Relaxed structures: Pnma TiB(001) on R3m RbIO3(11-20)

3 cells of TiB(001) on 2 of RbIO3(11-20), with [100] along [1-102]; the film is strained by +3.7% and −2.2% in the plane and −0.4% along its normal. The learned potential PET-MAD placed the film on the substrate, for up to three pairs of terminations. DFT then relaxed up to 6 Å on each side of the interface, with the rest of the substrate held and the rest of the film rigid, and the same atoms of each slab alone.

The interface (36 B, 12 I, 36 O, 12 Rb and 36 Ti atoms), relaxed in r2SCAN+rVV10:
132
Lattice="0.0132 6.3239 0 -8.9367 0 0 0 0 46.08" pbc="T T F"
O -6.661 1.741 6.823
O -2.193 1.741 6.823
I -6.609 0.272 7.883
I -2.141 0.272 7.883
O -4.798 6.238 7.948
O -0.33 6.238 7.948
Rb -8.902 3.224 8.032
Rb -4.433 3.224 8.032
O -6.841 1.084 9.503
O -2.373 1.084 9.503
O -6.773 4.351 9.673
O -2.305 4.351 9.673
O -4.817 2.99 11.105
O -0.349 2.99 11.105
I -6.64 3.216 11.106
I -2.171 3.216 11.106
Rb -4.486 6.262 11.117
Rb -0.017 6.262 11.117
O -6.787 4.411 12.49
O -2.319 4.411 12.49
O -6.794 1.249 12.889
O -2.325 1.249 12.889
I -6.647 0.079 14.268
I -2.178 0.079 14.268
Rb -4.461 3.163 14.268
Rb 0.007 3.163 14.268
O -4.831 6.191 14.268
O -0.363 6.191 14.268
O -6.794 1.249 15.648
O -2.325 1.249 15.648
O -6.787 4.411 16.046
O -2.319 4.411 16.046
Rb -4.468 0.001 17.426
Rb 0.001 0.001 17.426
O -4.838 3.029 17.426
O -0.369 3.029 17.426
I -6.64 3.241 17.426
I -2.172 3.241 17.426
O -6.787 4.411 18.805
O -2.319 4.411 18.805
O -6.794 1.249 19.203
O -2.325 1.249 19.203
O -0.284 6.296 20.503
I -2.101 0.13 20.616
Rb -8.792 3.229 20.557
Rb -4.514 3.246 20.599
I -6.636 0.156 20.651
O -4.808 6.276 20.657
O -6.802 1.444 21.911
O -2.219 1.346 21.968
O -1.266 4.465 22.585
O -6.947 4.782 23
O -3.813 3.924 23.282
Rb -8.879 0.416 23.644
Rb -4.612 0.713 23.558
I -2.164 3.505 23.845
I -7.315 3.683 24.567
O -1.806 4.877 25.197
O -3.327 2.916 25.744
O -4.768 5.699 25.808
Ti -3.279 4.672 26.672
Ti -6.305 4.898 26.849
Ti -0.42 4.936 26.782
B -4.838 0.252 26.912
B -7.807 0.25 27.036
B -1.87 0.291 27.166
Ti -3.324 1.988 27.363
Ti -6.336 1.708 27.884
Ti -0.342 1.697 27.875
B -7.825 3.571 28.122
B -4.854 3.593 28.152
B -1.814 3.59 28.163
B -3.342 3.895 28.946
B -6.334 3.92 28.992
B -0.362 3.924 28.988
Ti -7.828 5.739 29.122
Ti -1.885 5.746 29.137
Ti -4.805 5.761 29.107
Ti -1.878 2.542 30.211
Ti -7.811 2.565 30.231
Ti -4.823 2.555 30.202
B -6.323 0.744 30.332
B -0.382 0.744 30.347
B -3.357 0.705 30.424
B -7.821 0.379 31.261
B -4.851 0.369 31.277
B -1.858 0.375 31.28
Ti -6.322 4.838 31.338
Ti -3.345 4.822 31.332
Ti -0.364 4.838 31.34
Ti -6.33 1.688 32.511
Ti -3.351 1.688 32.511
Ti -0.372 1.688 32.511
B -7.816 3.534 32.599
B -4.837 3.534 32.599
B -1.858 3.534 32.599
B -6.326 3.907 33.511
B -3.347 3.907 33.511
B -0.368 3.907 33.511
Ti -7.811 5.755 33.6
Ti -4.832 5.755 33.6
Ti -1.853 5.755 33.6
B -6.331 0.744 34.848
B -3.352 0.744 34.848
B -0.373 0.744 34.848
Ti -7.817 2.606 34.755
Ti -4.838 2.606 34.755
Ti -1.86 2.606 34.755
B -7.821 0.386 35.753
B -4.842 0.386 35.753
B -1.863 0.386 35.753
Ti -6.322 4.88 35.879
Ti -3.344 4.88 35.879
Ti -0.365 4.88 35.879
Ti -6.328 1.712 36.985
Ti -3.349 1.712 36.985
Ti -0.37 1.712 36.985
B -7.815 3.566 37.14
B -4.836 3.566 37.14
B -1.857 3.566 37.14
B -6.325 3.899 38.005
B -3.346 3.899 38.005
B -0.367 3.899 38.005
Ti -7.811 5.772 38.25
Ti -4.832 5.772 38.25
Ti -1.853 5.772 38.25
B -6.332 0.902 39.103
B -3.353 0.902 39.103
B -0.374 0.902 39.103
Ti -7.819 2.511 39.235
Ti -4.841 2.511 39.235
Ti -1.862 2.511 39.235

The strained slab of Pnma TiB(001) alone (36 B and 36 Ti atoms), relaxed in r2SCAN+rVV10:
72
Lattice="0.0132 6.3239 0 -8.9367 0 0 0 0 25.6" pbc="T T F"
Ti -6.323 4.883 6.623
Ti -3.344 4.883 6.623
Ti -0.365 4.883 6.623
B -7.823 0.195 6.766
B -4.844 0.195 6.766
B -1.865 0.195 6.766
Ti -6.331 1.682 7.592
Ti -3.352 1.682 7.592
Ti -0.374 1.682 7.592
B -7.816 3.549 7.855
B -4.837 3.549 7.855
B -1.858 3.549 7.855
B -6.326 3.888 8.724
B -3.347 3.888 8.724
B -0.368 3.888 8.724
Ti -7.812 5.728 8.879
Ti -4.833 5.728 8.879
Ti -1.854 5.728 8.879
Ti -7.818 2.552 9.977
Ti -4.839 2.552 9.977
Ti -1.861 2.552 9.977
B -6.333 0.735 10.091
B -3.354 0.735 10.091
B -0.375 0.735 10.091
B -7.822 0.369 11.02
B -4.844 0.369 11.02
B -1.865 0.369 11.02
Ti -6.324 4.826 11.079
Ti -3.345 4.826 11.079
Ti -0.366 4.826 11.079
Ti -6.33 1.682 12.256
Ti -3.352 1.682 12.256
Ti -0.372 1.682 12.256
B -7.816 3.529 12.343
B -4.837 3.529 12.343
B -1.858 3.529 12.343
B -6.326 3.902 13.255
B -3.347 3.902 13.255
B -0.368 3.902 13.255
Ti -7.812 5.749 13.344
Ti -4.833 5.749 13.344
Ti -1.854 5.749 13.344
Ti -7.818 2.6 14.499
Ti -4.839 2.6 14.499
Ti -1.86 2.6 14.499
B -6.332 0.739 14.593
B -3.353 0.739 14.593
B -0.374 0.739 14.593
B -7.822 0.38 15.498
B -4.843 0.38 15.498
B -1.864 0.38 15.498
Ti -6.323 4.875 15.623
Ti -3.344 4.875 15.623
Ti -0.365 4.875 15.623
Ti -6.329 1.706 16.73
Ti -3.35 1.706 16.73
Ti -0.371 1.706 16.73
B -7.816 3.56 16.885
B -4.837 3.56 16.885
B -1.858 3.56 16.885
B -6.325 3.894 17.75
B -3.347 3.894 17.75
B -0.368 3.894 17.75
Ti -7.811 5.767 17.994
Ti -4.832 5.767 17.994
Ti -1.853 5.767 17.994
B -6.332 0.896 18.848
B -3.353 0.896 18.848
B -0.374 0.896 18.848
Ti -7.82 2.505 18.98
Ti -4.841 2.505 18.98
Ti -1.862 2.505 18.98

The interface (36 B, 12 I, 36 O, 12 Rb and 36 Ti atoms), relaxed in r2SCAN+rVV10:
132
Lattice="0.0132 6.3239 0 -8.9367 0 0 0 0 46.08" pbc="T T F"
O -6.661 1.741 6.676
O -2.193 1.741 6.676
I -6.609 0.272 7.736
I -2.141 0.272 7.736
O -4.798 6.238 7.801
O -0.33 6.238 7.801
Rb -8.902 3.224 7.885
Rb -4.433 3.224 7.885
O -6.841 1.084 9.356
O -2.373 1.084 9.356
O -6.773 4.351 9.526
O -2.305 4.351 9.526
O -4.817 2.99 10.958
O -0.349 2.99 10.958
I -6.64 3.216 10.959
I -2.171 3.216 10.959
Rb -4.486 6.262 10.97
Rb -0.017 6.262 10.97
O -6.787 4.411 12.343
O -2.319 4.411 12.343
O -6.794 1.249 12.742
O -2.325 1.249 12.742
I -6.647 0.079 14.121
I -2.178 0.079 14.121
Rb -4.461 3.163 14.121
Rb 0.007 3.163 14.121
O -4.831 6.191 14.121
O -0.363 6.191 14.121
O -6.794 1.249 15.501
O -2.325 1.249 15.501
O -6.787 4.411 15.899
O -2.319 4.411 15.899
Rb -4.468 0.001 17.279
Rb 0.001 0.001 17.279
O -4.838 3.029 17.279
O -0.369 3.029 17.279
I -6.64 3.241 17.279
I -2.172 3.241 17.279
O -6.787 4.411 18.658
O -2.319 4.411 18.658
O -6.794 1.249 19.056
O -2.325 1.249 19.056
Rb -4.442 3.26 20.413
I -6.655 0.17 20.509
I -2.175 0.175 20.512
Rb -8.901 3.277 20.488
O -0.357 6.231 20.519
O -4.828 6.301 20.537
O -6.842 1.44 21.793
O -2.265 1.468 21.782
O -6.783 4.827 22.579
O -2.442 4.927 22.666
O -4.572 3.222 23.273
Rb -4.503 0.426 23.432
Rb -0.07 0.486 23.538
I -6.276 3.692 23.991
I -2.523 3.729 24.105
O -0.722 4.26 24.655
O -7.832 3.26 25.968
O -2.021 5.681 26.458
Ti -0.568 4.299 26.583
Ti -3.435 4.383 26.837
Ti -6.45 4.377 26.885
B -7.935 2.667 27.248
B -4.995 2.751 27.24
B -1.999 2.751 27.25
B -3.497 2.302 27.937
Ti -5.013 0.493 28.048
Ti -1.984 0.466 27.984
B -0.519 2.296 27.973
Ti -7.928 0.454 28.074
B -6.448 2.293 28.062
Ti -7.966 3.703 29.245
Ti -4.962 3.676 29.275
Ti -1.994 3.663 29.299
B -6.453 5.497 29.304
B -3.475 5.498 29.285
B -0.503 5.519 29.328
B -7.944 5.875 30.218
B -4.962 5.876 30.197
B -1.994 5.886 30.194
Ti -6.469 1.395 30.308
Ti -3.494 1.388 30.301
Ti -0.497 1.395 30.296
Ti -6.456 4.548 31.485
Ti -3.48 4.556 31.477
Ti -0.502 4.553 31.481
B -7.952 2.717 31.579
B -4.973 2.714 31.581
B -1.994 2.711 31.576
B -6.463 2.342 32.482
B -3.484 2.342 32.482
B -0.505 2.342 32.482
Ti -7.956 0.496 32.57
Ti -4.977 0.496 32.57
Ti -1.998 0.496 32.57
Ti -7.949 3.657 33.75
Ti -4.97 3.657 33.75
Ti -1.992 3.657 33.75
B -6.456 5.503 33.837
B -3.477 5.503 33.837
B -0.498 5.503 33.837
B -7.946 5.872 34.736
B -4.967 5.872 34.736
B -1.988 5.872 34.736
Ti -6.466 1.399 34.832
Ti -3.487 1.399 34.832
Ti -0.508 1.399 34.832
Ti -6.458 4.558 36.012
Ti -3.479 4.558 36.012
Ti -0.5 4.558 36.012
B -7.951 2.724 36.112
B -4.972 2.724 36.112
B -1.993 2.724 36.112
Ti -7.953 0.521 37.045
Ti -4.975 0.521 37.045
Ti -1.996 0.521 37.045
B -6.462 2.35 37.017
B -3.483 2.35 37.017
B -0.504 2.35 37.017
Ti -7.949 3.673 38.289
Ti -4.971 3.673 38.289
Ti -1.992 3.673 38.289
B -6.455 5.478 38.393
B -3.476 5.478 38.393
B -0.497 5.478 38.393
B -7.943 5.947 39.085
B -4.964 5.947 39.085
B -1.986 5.947 39.085
Ti -6.465 1.213 39.361
Ti -3.486 1.213 39.361
Ti -0.507 1.213 39.361

The strained slab of Pnma TiB(001) alone (36 B and 36 Ti atoms), relaxed in r2SCAN+rVV10:
72
Lattice="0.0132 6.3239 0 -8.9367 0 0 0 0 25.6" pbc="T T F"
Ti -6.454 4.478 6.554
Ti -3.475 4.478 6.554
Ti -0.496 4.478 6.554
B -7.945 2.921 6.891
B -4.966 2.921 6.891
B -1.987 2.921 6.891
B -6.456 2.434 7.602
B -3.477 2.434 7.602
B -0.498 2.434 7.602
Ti -7.949 0.608 7.676
Ti -4.971 0.608 7.676
Ti -1.992 0.608 7.676
Ti -7.943 3.767 8.936
Ti -4.964 3.767 8.936
Ti -1.985 3.767 8.936
B -6.45 5.586 8.911
B -3.471 5.586 8.911
B -0.492 5.586 8.911
B -7.939 5.963 9.829
B -4.96 5.963 9.829
B -1.981 5.963 9.829
Ti -6.459 1.478 9.924
Ti -3.48 1.478 9.924
Ti -0.501 1.478 9.924
Ti -6.452 4.649 11.119
Ti -3.474 4.649 11.119
Ti -0.495 4.649 11.119
B -7.946 2.798 11.219
B -4.967 2.798 11.219
B -1.988 2.798 11.219
B -6.457 2.427 12.12
B -3.478 2.427 12.12
B -0.499 2.427 12.12
Ti -7.95 0.581 12.208
Ti -4.971 0.581 12.208
Ti -1.992 0.581 12.208
Ti -7.943 3.742 13.387
Ti -4.964 3.742 13.387
Ti -1.985 3.742 13.387
B -6.45 5.588 13.474
B -3.471 5.588 13.474
B -0.492 5.588 13.474
B -7.94 5.957 14.374
B -4.961 5.957 14.374
B -1.982 5.957 14.374
Ti -6.46 1.485 14.469
Ti -3.481 1.485 14.469
Ti -0.502 1.485 14.469
Ti -6.452 4.643 15.649
Ti -3.473 4.643 15.649
Ti -0.494 4.643 15.649
B -7.945 2.809 15.75
B -4.966 2.809 15.75
B -1.987 2.809 15.75
Ti -7.947 0.606 16.683
Ti -4.968 0.606 16.683
Ti -1.99 0.606 16.683
B -6.456 2.436 16.654
B -3.477 2.436 16.654
B -0.498 2.436 16.654
Ti -7.943 3.758 17.927
Ti -4.964 3.758 17.927
Ti -1.986 3.758 17.927
B -6.449 5.563 18.03
B -3.47 5.563 18.03
B -0.491 5.563 18.03
B -7.937 6.032 18.722
B -4.958 6.032 18.722
B -1.979 6.032 18.722
Ti -6.459 1.299 18.998
Ti -3.48 1.299 18.998
Ti -0.501 1.299 18.998

The interface (36 B, 12 I, 36 O, 12 Rb and 36 Ti atoms), relaxed in r2SCAN+rVV10:
132
Lattice="0.0132 6.3239 0 -8.9367 0 0 0 0 46.08" pbc="T T F"
O -6.661 1.741 6.818
O -2.193 1.741 6.818
I -6.609 0.272 7.878
I -2.141 0.272 7.878
O -4.798 6.238 7.943
O -0.33 6.238 7.943
Rb -8.902 3.224 8.027
Rb -4.433 3.224 8.027
O -6.841 1.084 9.498
O -2.373 1.084 9.498
O -6.773 4.351 9.668
O -2.305 4.351 9.668
O -4.817 2.99 11.1
O -0.349 2.99 11.1
I -6.64 3.216 11.101
I -2.171 3.216 11.101
Rb -4.486 6.262 11.112
Rb -0.017 6.262 11.112
O -6.787 4.411 12.485
O -2.319 4.411 12.485
O -6.794 1.249 12.884
O -2.325 1.249 12.884
I -6.647 0.079 14.263
I -2.178 0.079 14.263
Rb -4.461 3.163 14.263
Rb 0.007 3.163 14.263
O -4.831 6.191 14.263
O -0.363 6.191 14.263
O -6.794 1.249 15.642
O -2.325 1.249 15.642
O -6.787 4.411 16.041
O -2.319 4.411 16.041
Rb -4.468 0.001 17.42
Rb 0.001 0.001 17.42
O -4.838 3.029 17.42
O -0.369 3.029 17.42
I -6.64 3.241 17.42
I -2.172 3.241 17.42
O -6.787 4.411 18.8
O -2.319 4.411 18.8
O -6.794 1.249 19.198
O -2.325 1.249 19.198
O -0.287 6.207 20.405
Rb -8.79 3.247 20.541
I -6.661 0.135 20.639
I -2.085 0.119 20.591
Rb -4.549 3.152 20.554
O -4.831 6.246 20.68
O -6.85 1.386 21.933
O -2.08 1.379 21.909
O -1.421 4.684 22.616
O -7.109 4.786 22.843
O -3.768 3.544 23.251
I -2.045 3.292 23.611
Rb -4.729 6.318 23.676
Rb -0.036 0.345 23.847
I -7.275 3.524 24.309
O -2.781 1.443 24.858
O -1.74 4.16 25.368
O -4.468 4.389 25.753
B -2.985 1.435 26.163
B -6.043 1.714 26.64
Ti -5.867 3.861 26.793
Ti -0.189 4.015 26.765
Ti -3.109 3.739 26.879
B -7.554 1.72 26.984
B -4.509 1.674 27.047
B -1.658 1.635 27.228
B -0.123 2.066 27.312
Ti -6.026 0.192 28.18
Ti -3.103 0.248 28.156
Ti -0.118 0.152 28.178
B -7.522 4.757 28.311
B -1.601 4.743 28.361
B -4.543 4.739 28.456
Ti -4.572 2.534 29.227
Ti -7.571 2.559 29.179
Ti -1.537 2.563 29.245
B -6.057 4.363 29.195
B -3.06 4.367 29.223
B -0.081 4.392 29.167
Ti -7.535 5.708 30.433
Ti -1.582 5.722 30.441
B -6.058 1.223 30.488
B -3.074 1.232 30.503
B -0.094 1.217 30.506
Ti -4.548 5.715 30.465
B -7.541 1.598 31.401
B -4.566 1.599 31.41
B -1.586 1.597 31.416
Ti -6.06 3.428 31.502
Ti -3.065 3.425 31.519
Ti -0.089 3.433 31.503
Ti -6.057 0.283 32.68
Ti -3.078 0.283 32.68
Ti -0.099 0.283 32.68
B -7.537 4.761 32.767
B -4.558 4.761 32.767
B -1.579 4.761 32.767
B -6.048 4.388 33.679
B -3.069 4.388 33.679
B -0.09 4.388 33.679
Ti -7.541 2.541 33.768
Ti -4.562 2.541 33.768
Ti -1.583 2.541 33.768
Ti -7.535 5.695 34.928
Ti -4.556 5.695 34.928
Ti -1.577 5.695 34.928
B -6.056 1.217 35.012
B -3.077 1.217 35.012
B -0.098 1.217 35.012
B -7.544 1.589 35.914
B -4.565 1.589 35.914
B -1.587 1.589 35.914
Ti -6.052 3.41 36.051
Ti -3.073 3.41 36.051
Ti -0.094 3.41 36.051
Ti -6.058 0.292 37.2
Ti -3.079 0.292 37.2
Ti -0.1 0.292 37.2
B -7.539 4.737 37.269
B -4.56 4.737 37.269
B -1.581 4.737 37.269
B -6.052 4.399 38.208
B -3.073 4.399 38.208
B -0.094 4.399 38.208
Ti -7.543 2.558 38.296
Ti -4.564 2.558 38.296
Ti -1.585 2.558 38.296
Ti -7.541 5.721 39.323
Ti -4.562 5.721 39.323
Ti -1.583 5.721 39.323

The strained slab of Pnma TiB(001) alone (36 B and 36 Ti atoms), relaxed in r2SCAN+rVV10:
72
Lattice="0.0132 6.3239 0 -8.9367 0 0 0 0 26.88" pbc="T T F"
B -6.083 1.484 7.084
B -3.104 1.484 7.084
B -0.125 1.484 7.084
B -7.572 1.662 7.499
B -4.593 1.662 7.499
B -1.615 1.662 7.499
Ti -6.08 3.574 7.63
Ti -3.101 3.574 7.63
Ti -0.122 3.574 7.63
Ti -6.088 0.06 8.747
Ti -3.109 0.06 8.747
Ti -0.13 0.06 8.747
B -7.567 4.639 8.972
B -4.588 4.639 8.972
B -1.609 4.639 8.972
Ti -7.571 2.416 9.796
Ti -4.593 2.416 9.796
Ti -1.614 2.416 9.796
B -6.078 4.259 9.82
B -3.099 4.259 9.82
B -0.12 4.259 9.82
Ti -7.565 5.626 11.049
Ti -4.586 5.626 11.049
Ti -1.607 5.626 11.049
B -6.085 1.126 11.088
B -3.106 1.126 11.088
B -0.127 1.126 11.088
B -7.574 1.502 12.008
B -4.595 1.502 12.008
B -1.616 1.502 12.008
Ti -6.081 3.331 12.11
Ti -3.102 3.331 12.11
Ti -0.123 3.331 12.11
Ti -6.087 0.184 13.273
Ti -3.108 0.184 13.273
Ti -0.129 0.184 13.273
B -7.567 4.661 13.36
B -4.588 4.661 13.36
B -1.609 4.661 13.36
B -6.078 4.288 14.272
B -3.099 4.288 14.272
B -0.12 4.288 14.272
Ti -7.572 2.441 14.361
Ti -4.593 2.441 14.361
Ti -1.614 2.441 14.361
Ti -7.566 5.595 15.521
Ti -4.587 5.595 15.521
Ti -1.608 5.595 15.521
B -6.086 1.117 15.604
B -3.107 1.117 15.604
B -0.128 1.117 15.604
B -7.575 1.489 16.506
B -4.596 1.489 16.506
B -1.617 1.489 16.506
Ti -6.082 3.311 16.644
Ti -3.104 3.311 16.644
Ti -0.125 3.311 16.644
Ti -6.089 0.192 17.793
Ti -3.11 0.192 17.793
Ti -0.131 0.192 17.793
B -7.569 4.637 17.862
B -4.59 4.637 17.862
B -1.612 4.637 17.862
B -6.082 4.299 18.801
B -3.103 4.299 18.801
B -0.124 4.299 18.801
Ti -7.573 2.458 18.889
Ti -4.594 2.458 18.889
Ti -1.615 2.458 18.889
Ti -7.572 5.621 19.915
Ti -4.593 5.621 19.915
Ti -1.614 5.621 19.915
